Relaxed surfaces of KAl3Ge (P4/nmm)

Miller indices refer to the conventional cell with roughly a = 4.1 Å, c = 12.4 Å. A slab's termination, or an adsorbate's site, needn't be the most stable one. Unless it was free, the lattice is the bulk crystal's, which may come from another functional.

A (001) slab (6 Al, 2 Ge and 2 K atoms), relaxed in r2SCAN+rVV10:
10
Lattice="4.069 0 0 0 4.069 0 0 0 25.8357" pbc="T T F"
K 3.052 3.052 7.633
Ge 1.017 1.017 9.216
Al 3.052 1.017 10.864
Al 1.017 3.052 10.864
Al 3.052 3.052 12.807
Al 1.017 1.017 13.028
Al 3.052 1.017 14.972
Al 1.017 3.052 14.972
Ge 3.052 3.052 16.62
K 1.017 1.017 18.203

A (112) slab (24 Al, 8 Ge and 8 K atoms), relaxed in r2SCAN+rVV10 with the first 12 atoms held:
40
Lattice="5.7544 0 0 0 14.0297 0 0 0 26.1453" pbc="T T F"
Ge 2.877 5.356 11.56
Ge 2.877 13.262 11.961
K 0 0.555 12.556
Al 1.439 11.171 12.598
Al 4.316 11.171 12.598
Al 0 8.62 13.028
Al 2.877 8.818 13.117
Al 1.439 6.267 13.547
Al 4.316 6.267 13.547
K 2.877 2.853 13.589
Ge 0 4.176 14.184
Ge 0 12.082 14.585
K 2.877 11.864 6.804
K 2.877 5.226 7.983
Al 0 10.645 8.098
Ge 0 13.178 8.311
Al 1.51 8.56 8.361
Al 4.244 8.56 8.361
Ge 0 6.525 8.799
Al 1.501 12.148 10.077
Al 4.253 12.148 10.077
Al 2.877 9.762 10.465
Al 0 9.824 10.655
K 0 3.942 10.781
Al 1.409 7.392 10.917
Al 4.345 7.392 10.917
Al 1.468 10.047 15.228
Al 4.286 10.047 15.228
K 2.877 13.496 15.365
Al 2.877 7.614 15.49
Al 0 7.676 15.681
Al 1.376 5.29 16.069
Al 4.379 5.29 16.069
Ge 2.877 10.913 17.346
Ge 2.877 4.26 17.835
Al 1.367 8.878 17.784
Al 4.387 8.878 17.784
Al 2.877 6.793 18.047
K 0 12.213 18.163
K 0 5.574 19.341

A (310) slab (48 Al, 16 Ge and 16 K atoms), relaxed in r2SCAN+rVV10:
80
Lattice="12.7953 0 0 0 12.8673 0 0 0 25.8539" pbc="T T F"
K 10.975 6.817 6.754
K 3.945 10.828 7.441
Ge 10.346 11.038 7.832
Al 11.606 0.399 7.86
Ge 2.422 4.556 8.027
Al 1.441 0.123 8.053
Al 0.026 10.835 8.665
K 8.116 0.629 8.83
Al 12.783 4.639 8.759
K 4.817 6.845 9.021
Al 10.992 2.704 9.138
Al 1.741 8.907 9.194
Al 1.926 2.477 9.283
Al 10.708 8.984 9.337
Ge 3.589 0.528 9.556
Ge 8.973 7.172 9.553
Al 12.684 7.122 9.884
Al 12.742 0.74 10.221
Al 10.541 5.293 10.2
Al 10.78 11.625 10.423
K 5.147 3.221 10.476
Al 2.001 5.175 10.466
K 7.495 9.772 10.541
Al 2.041 11.531 10.488
Ge 9.025 3.243 10.727
Ge 3.704 9.568 10.771
Al 0.087 3.322 11.21
Al 12.633 9.644 11.211
Al 10.567 1.372 11.643
Al 2.035 7.693 11.634
Al 10.553 7.702 11.692
Al 2.129 1.286 11.757
Ge 3.797 5.764 12.189
Ge 8.968 12.193 12.176
K 7.564 5.787 12.259
Al 12.55 5.845 12.252
K 5.164 12.181 12.255
Al 0.211 12.18 12.398
Al 10.645 3.923 12.849
Al 10.613 10.282 12.897
Al 2.182 3.872 12.957
Al 2.15 10.231 13.005
Al 12.584 1.974 13.456
K 7.631 1.973 13.599
Al 0.245 8.309 13.602
K 5.231 8.367 13.595
Ge 3.828 1.961 13.678
Ge 8.998 8.39 13.665
Al 10.666 0.001 14.097
Al 2.242 6.452 14.161
Al 10.76 6.461 14.22
Al 2.228 12.782 14.211
Al 0.162 4.51 14.642
Al 12.708 10.832 14.644
Ge 9.091 4.586 15.083
Ge 3.77 10.911 15.127
K 5.3 4.382 15.313
Al 2.015 2.529 15.431
Al 10.754 2.623 15.366
Al 10.794 8.979 15.388
K 7.649 10.933 15.378
Al 0.053 0.547 15.633
Al 2.255 8.861 15.654
Al 0.111 7.032 15.97
Ge 9.207 0.758 16.298
Ge 3.822 6.982 16.301
Al 2.088 5.17 16.517
Al 10.87 11.677 16.571
Al 11.054 5.247 16.66
Al 1.803 11.45 16.716
K 7.978 7.309 16.833
K 4.679 0.658 17.024
Al 0.012 9.515 17.094
Al 12.769 3.319 17.189
Al 11.354 1.163 17.801
Ge 10.373 9.598 17.827
Al 1.189 0.888 17.994
Ge 2.449 3.116 18.022
K 8.851 3.326 18.413
K 1.821 7.337 19.1

A (100) slab (18 Al, 6 Ge and 6 K atoms), relaxed in r2SCAN+rVV10:
30
Lattice="4.069 0 0 0 12.7953 0 0 0 25.7325" pbc="T T F"
K 1.017 4.263 6.952
Ge 1.017 9.527 7.402
Al 3.052 10.895 7.882
Al 3.052 1.61 7.966
Al 1.017 12.727 8.092
K 3.052 7.638 9.279
Ge 3.052 3.685 9.604
Al 1.017 2.046 9.914
Al 1.017 10.641 9.854
Al 3.052 12.639 10.052
K 1.017 5.208 11.708
Ge 1.017 8.967 11.8
Al 1.017 0.161 11.933
Al 3.052 2.144 11.859
Al 3.052 10.606 11.881
Al 3.052 12.635 13.799
Al 1.017 2.19 13.852
Ge 3.052 3.828 13.933
Al 1.017 10.651 13.874
K 3.052 7.587 14.025
Al 1.017 0.156 15.68
Al 3.052 10.749 15.818
Al 3.052 2.154 15.878
Ge 1.017 9.11 16.129
K 1.017 5.158 16.453
Al 3.052 0.068 17.641
Al 1.017 11.185 17.767
Al 1.017 1.9 17.851
Ge 3.052 3.268 18.331
K 3.052 8.532 18.781

A (111) slab (24 Al, 8 Ge and 8 K atoms), relaxed in r2SCAN+rVV10 with the first 18 atoms held:
40
Lattice="5.7544 0 0 2.8772 13.1148 0 0 0 26.8361" pbc="T T F"
Ge 5.754 2.019 11.42
Al 4.316 9.229 11.567
Al 7.193 9.229 11.567
K 2.877 3.435 11.738
K 5.754 5.893 12.291
Al 1.439 0.098 12.462
Al 4.316 0.098 12.462
Ge 2.877 7.308 12.609
Al 5.754 10.8 13.394
Al 2.877 11.011 13.442
Ge 2.877 1.388 14.227
Al 4.316 8.598 14.374
Al 7.193 8.598 14.374
K 5.754 2.803 14.545
K 2.877 5.262 15.098
Al 4.316 12.582 15.27
Al 7.193 12.582 15.27
Ge 5.754 6.677 15.416
K 2.877 12.778 6.631
Ge 2.877 1.227 7.852
Al 5.754 11.82 8.16
Al 4.253 9.817 8.829
Al 7.256 9.817 8.829
K 2.877 6.479 8.868
Ge 5.754 7.913 9.703
Al 1.379 0.574 9.789
Al 4.376 0.574 9.789
Al 2.877 11.443 10.627
Al 5.754 11.527 10.825
Al 2.877 10.284 16.011
Al 5.754 10.368 16.209
Al 4.376 8.122 17.047
Al 7.133 8.122 17.047
Ge 5.754 0.783 17.133
K 2.877 2.217 17.968
Al 4.379 11.994 18.007
Al 7.13 11.994 18.007
Al 2.877 9.991 18.677
Ge 2.877 7.469 18.985
K 5.754 9.033 20.205

A (213) slab (42 Al, 14 Ge and 14 K atoms), relaxed in r2SCAN+rVV10 with the first 28 atoms held:
70
Lattice="9.0986 0 0 -1.8197 13.9112 0 0 0 26.5105" pbc="T T F"
Al 0.455 2.935 11.206
Al 7.734 5.27 11.199
Ge 5.914 7.141 11.39
K 2.275 11.506 11.506
K -0.455 8.832 11.657
Ge 5.004 13.197 11.773
Al 5.004 1.157 11.964
Al 3.185 3.492 11.957
Al 1.365 5.627 12.036
Al 7.734 1.514 12.801
Al 5.914 3.649 12.879
Al 4.094 5.984 12.872
Ge 2.275 7.855 13.064
K -1.365 12.22 13.179
K 5.004 9.546 13.331
Ge 3.185 0 13.447
Al 1.365 1.871 13.638
Al -0.455 4.206 13.631
Al 6.824 6.341 13.709
Al 4.094 2.228 14.475
Al 0.455 6.698 14.546
Al 2.275 4.363 14.553
Ge 7.734 8.569 14.737
K 4.094 12.935 14.853
K 1.365 10.26 15.005
Ge 8.644 0.715 15.121
Al 6.824 2.585 15.312
Al 5.004 4.92 15.305
K 0.714 10.723 7.085
Al 7.037 0.197 7.217
K 6.696 6.526 7.721
Al -1.355 13.59 7.739
Ge 3.333 12.514 7.8
Al 6.423 2.66 7.915
Ge 4.321 4.27 8.13
Al 1.263 13.806 8.516
Al 1.323 1.963 8.758
Al -0.434 3.981 8.783
K 5.812 10.97 9.255
Ge 0.364 6.331 9.503
Al 5.872 0.294 9.592
Al 2.152 4.435 9.553
K 3.205 7.788 9.633
Al 3.952 2.223 9.653
Ge -0.433 12.377 9.934
Al 8.652 0.372 10.252
Al 6.943 2.777 10.537
Al 5.088 4.868 10.503
Al 2.18 0.685 11.152
Al 3.28 7.17 15.358
Al 0.371 2.988 16.007
Al 7.615 5.078 15.973
Al 5.906 7.483 16.259
Ge 4.073 9.389 16.576
K 2.254 0.067 16.878
Al 1.507 5.632 16.858
Al -0.413 7.561 16.918
Ge 5.095 1.524 17.007
Al 3.307 3.42 16.958
K 6.926 10.796 17.255
Al 5.893 3.874 17.727
Al 4.137 5.892 17.752
Al 2.377 7.96 17.994
Ge 1.138 3.585 18.381
Al 8.135 5.195 18.595
Ge 0.306 9.252 18.71
K 7.862 1.33 18.79
Al 4.994 8.177 18.771
Al 7.521 7.658 19.294
K 2.925 11.044 19.426

A (312) slab (54 Al, 18 Ge and 18 K atoms), relaxed in r2SCAN+rVV10 with the first 35 atoms held:
90
Lattice="12.8673 0 0 5.1469 13.0515 0 0 0 26.9132" pbc="T T F"
K 12.224 9.029 11.544
Al 10.294 12.191 11.564
Al 16.728 12.191 11.564
Al 3.217 1.162 11.814
Al 9.65 1.375 11.771
Al 7.72 3.397 12.021
Al 14.154 3.397 12.021
K 5.79 6.559 12.041
Ge 12.224 5.137 12.327
Ge 14.797 10.705 12.52
K 8.364 9.283 12.806
Al 6.434 12.445 12.826
Al 12.867 12.445 12.826
Al 5.79 1.629 13.033
Al 12.224 1.416 13.075
Al 3.86 3.651 13.282
Al 10.294 3.651 13.282
K 14.797 6.813 13.302
Ge 8.364 5.391 13.588
Ge 10.937 10.959 13.781
K 4.504 9.537 14.067
Al 9.007 12.699 14.087
Al 15.441 12.699 14.087
Al 8.364 1.67 14.337
Al 1.93 1.882 14.294
Al 6.434 3.905 14.544
Al 12.867 3.905 14.544
K 10.937 7.067 14.564
Ge 4.504 5.645 14.85
Ge 7.077 11.212 15.043
K 13.511 9.79 15.329
Al 5.147 12.953 15.349
Al 11.581 12.953 15.349
Al 4.504 1.923 15.598
Al 10.937 2.136 15.556
K 8.946 11.144 6.828
K 4.449 4.601 7.499
Al 15.747 11.86 8.045
Al 1.928 0.584 8.229
Ge 13.547 10.604 8.191
Al 8.51 0.415 8.279
Al 13.011 2.531 8.339
Ge 10.927 3.895 8.25
Al 6.564 2.147 8.438
K 13.364 5.942 9.059
Al 11.498 11.805 9.199
Al 5.254 11.884 9.185
Al 4.397 0.855 9.31
Al 10.968 0.981 9.422
Al 9.002 2.894 9.543
Ge 7.028 4.496 9.642
Al 2.473 2.832 9.652
K 16.161 8.873 9.749
Ge 9.674 10.171 9.915
K 9.573 6.428 10.169
Al 7.768 11.838 10.311
Al 14.199 11.898 10.396
Al 7.138 0.898 10.739
Al 0.622 1.109 10.691
Al 11.605 3.237 10.739
Al 5.135 3.091 10.773
Ge 3.174 4.915 10.911
Ge 5.76 10.388 11.226
Al 8.997 4.069 15.689
Al 2.505 4.188 15.834
Ge 13.455 6 16.212
Al 2.554 0.245 16.402
Ge 16.132 11.486 16.519
Al 8.977 0.084 16.573
Al 7.024 2.232 16.567
K 7.131 6.941 16.554
Al 13.539 2.2 16.803
Al 5.151 4.265 16.869
K 9.616 10.306 16.913
Al 11.692 4.274 17.006
K 3.256 7.252 17.721
Al 5.239 0.497 17.811
Al 11.584 0.649 17.752
Ge 12.258 11.82 17.788
Al 9.622 2.378 17.982
Ge 9.432 4.953 18.059
Al 14.013 4.403 18.273
Al 3.367 3.058 18.401
K 6.012 11.161 18.476
Ge 2.988 0.597 18.847
Al 7.214 3.715 18.807
Al 7.57 1.086 18.965
Ge 5.072 4.874 19.277
K 11.85 6.855 19.322
K 14.857 11.703 19.821

A (210) slab (36 Al, 12 Ge and 12 K atoms), relaxed in r2SCAN+rVV10 with the first 25 atoms held:
60
Lattice="9.0986 0 0 0 12.7953 0 0 0 26.4783" pbc="T T F"
Al 2.275 0.109 11.419
Al 6.824 2.042 11.419
K 2.275 5.138 11.419
Ge 2.275 9.108 11.419
Al 6.824 10.753 11.419
Al 0.455 2.042 12.329
Ge 5.004 3.687 12.329
K 5.004 7.657 12.329
Al 0.455 10.753 12.329
Al 5.004 12.687 12.329
Al 7.734 0.109 13.239
Al 3.185 2.042 13.239
K 7.734 5.138 13.239
Ge 7.734 9.108 13.239
Al 3.185 10.753 13.239
Al 5.914 2.042 14.149
Ge 1.365 3.687 14.149
K 1.365 7.657 14.149
Al 5.914 10.753 14.149
Al 1.365 12.687 14.149
Al 4.094 0.109 15.059
Al 8.644 2.042 15.059
K 4.094 5.138 15.059
Ge 4.094 9.108 15.059
Al 8.644 10.753 15.059
K 0.365 3.907 6.812
K 3.908 10.36 6.929
Ge 2.63 1.78 7.347
Ge 0.441 10.59 7.457
Al 0.631 0.29 7.758
Al 7.794 1.782 8.831
Al 7.414 10.835 8.755
K 5.541 4.566 8.949
Al 3.382 0.086 9.017
Ge 5.857 9.031 9.516
Al 5.953 0.096 9.701
Al 1.423 2.122 9.667
Al 1.49 10.864 9.716
K 8.787 7.751 9.845
Ge 8.641 3.765 10.316
Al 4.17 10.652 10.463
Al 8.685 12.735 10.62
Al 4.098 1.938 10.703
Al 2.236 1.951 15.835
Al 6.775 12.733 15.814
Al 2.173 10.684 15.913
Ge 6.843 3.752 16.093
K 6.799 7.601 16.323
Al 0.303 12.781 16.59
Al 5.001 10.913 16.8
Al 5.116 1.941 16.858
Ge 0.407 9.165 17.109
Al 7.66 1.753 17.616
K 0.61 4.612 17.628
Al 7.593 10.873 17.645
Al 3.048 12.531 17.687
Ge 2.997 2.245 18.253
Al 0.889 11.249 18.689
K 3.325 8.852 18.876
Al 0.797 1.074 19.004

A (312) slab (54 Al, 18 Ge and 18 K atoms), relaxed in r2SCAN+rVV10 with the first 32 atoms held:
90
Lattice="12.8673 0 0 5.1469 13.0515 0 0 0 26.7206" pbc="T T F"
Ge 3.217 4.884 11.372
Ge 5.79 10.451 11.564
K 12.224 9.029 11.85
Al 10.294 12.191 11.871
Al 16.728 12.191 11.871
Al 3.217 1.162 12.12
Al 9.65 1.375 12.077
Al 7.72 3.397 12.327
Al 14.154 3.397 12.327
K 5.79 6.559 12.347
Ge 12.224 5.137 12.633
Ge 14.797 10.705 12.826
K 8.364 9.283 13.112
Al 6.434 12.445 13.132
Al 12.867 12.445 13.132
Al 5.79 1.629 13.339
Al 12.224 1.416 13.382
Al 3.86 3.651 13.588
Al 10.294 3.651 13.588
K 14.797 6.813 13.609
Ge 8.364 5.391 13.895
Ge 10.937 10.959 14.087
K 4.504 9.537 14.373
Al 9.007 12.699 14.394
Al 15.441 12.699 14.394
Al 8.364 1.67 14.643
Al 1.93 1.882 14.6
Al 6.434 3.905 14.85
Al 12.867 3.905 14.85
K 10.937 7.067 14.87
Ge 4.504 5.645 15.156
Ge 7.077 11.212 15.349
K 12.02 11.769 6.002
Ge 4.716 10.811 7.266
Al 6.637 12.491 7.462
K 4.379 4.74 7.829
Al 15.356 11.646 8.086
Al 9.079 11.822 8.208
Al 0.752 1.779 8.367
Al 8.377 0.487 8.541
K 7.113 8.862 8.479
Al 6.578 2.391 8.651
Ge 11.304 2.99 8.694
Ge 13.468 10.048 8.791
K 13.378 5.626 9.341
Al 11.535 11.639 9.372
Al 5.118 11.844 9.536
Al 4.566 0.914 9.625
Al 10.866 0.704 9.742
Al 8.963 2.842 9.886
Ge 7.083 4.624 9.91
Al 2.613 2.777 9.983
K 16.173 8.767 10.069
Ge 9.601 10.146 10.226
Al 14.117 11.813 10.621
Al 7.756 11.929 10.599
K 9.739 6.26 10.668
Al 7.067 0.869 10.936
Al 0.718 1.066 11.011
Al 5.208 3.169 11.085
Al 11.615 3.079 11.234
Al 11.546 13.017 15.487
Al 17.953 12.927 15.636
Al 4.429 1.979 15.709
Al 10.948 2.176 15.785
Al 2.537 4.167 16.122
Al 9.044 4.283 16.099
K 13.422 9.836 16.053
Ge 13.56 5.95 16.494
Al 2.534 0.268 16.737
K 6.988 7.329 16.651
Al 9.051 0.202 16.834
Ge 16.078 11.472 16.811
Al 7.148 2.34 16.979
Al 13.449 2.131 17.095
Al 5.176 4.252 17.185
Al 11.626 4.458 17.349
K 9.783 10.47 17.38
Ge 9.693 6.048 17.93
Ge 6.71 0.055 18.027
Al 11.437 0.653 18.069
Al 9.638 2.557 18.18
K 3.18 7.234 18.242
Al 4.395 1.265 18.354
Al 14.082 4.274 18.512
Al 7.805 4.45 18.635
K 5.914 11.356 18.891
Al 3.657 3.605 19.259
Ge 5.578 5.285 19.455
K 11.142 4.327 20.718

A (311) slab (48 Al, 16 Ge and 16 K atoms), relaxed in r2SCAN+rVV10 with the first 32 atoms held:
80
Lattice="12.8673 0 0 -3.8602 12.8598 0 0 0 26.2108" pbc="T T F"
Al 12.224 0.665 11.196
Al 5.79 0.88 11.174
Al 3.86 2.868 11.621
Al 10.294 2.868 11.621
Ge 1.93 9.963 11.554
K 8.364 8.52 11.699
K 1.93 6.013 11.951
Al 0 11.665 12.029
Al 6.434 11.665 12.029
Ge 8.364 4.57 12.096
Al 8.364 0.793 12.476
Al 1.93 1.009 12.454
Ge -1.93 10.092 12.834
Al 0 2.997 12.901
Al 6.434 2.997 12.901
K 4.504 8.649 12.979
K 10.937 6.142 13.231
Al 2.573 11.794 13.31
Al 9.007 11.794 13.31
Ge 4.504 4.699 13.377
Al 10.937 1.138 13.735
Al 4.504 0.922 13.756
Ge 7.077 10.221 14.114
Al 2.573 3.126 14.181
Al 9.007 3.126 14.181
K 0.643 8.778 14.26
K 7.077 6.271 14.512
Al -1.287 11.923 14.59
Al 5.147 11.923 14.59
Ge 0.643 4.828 14.657
Al 0.643 1.051 15.037
Al 7.077 1.267 15.015
K 8.048 12.456 6.076
Al 9.391 1.476 7.695
Ge 7.094 2.71 7.94
Al 5.306 11.673 8.294
Ge -3.032 10.818 8.381
K 9.579 4.995 8.491
K 3.154 8.619 8.514
Al 7.044 0.297 8.792
Al 0.801 0.514 8.9
Al 11.686 2.322 9.038
Al 4.81 2.543 9.088
Ge 3.177 4.378 9.468
Al 7.677 11.382 9.55
Al 1.255 11.554 9.572
K -0.794 8.652 9.842
Al 3.214 0.599 10.066
Ge 5.772 9.786 10.12
Al 9.748 0.66 10.179
K 5.908 5.807 10.198
Al 1.344 2.842 10.264
Al 7.741 2.653 10.449
Ge -0.728 4.4 10.549
Al -2.573 11.527 10.798
Al 3.911 11.47 10.843
Al 5.146 3.264 15.413
Al 11.53 3.321 15.367
Ge 3.302 10.391 15.662
Al 7.699 12.138 15.762
Al 1.229 11.949 15.947
Al 9.553 1.272 16.032
K 9.533 8.984 16.013
Al 3.22 1.332 16.145
Ge 9.669 5.005 16.091
K 3.367 6.139 16.369
Al 1.318 3.237 16.639
Al 7.764 3.409 16.661
Ge -0.604 10.413 16.743
Al -2.236 12.248 17.123
Al 3.754 12.469 17.173
Al 5.633 1.417 17.311
Al 12.257 1.634 17.418
K -0.581 6.172 17.697
K 5.862 9.796 17.719
Ge 5.606 3.973 17.829
Al 10.135 3.118 17.916
Ge 8.347 12.081 18.271
Al 9.91 0.456 18.515
K 7.393 2.335 20.135
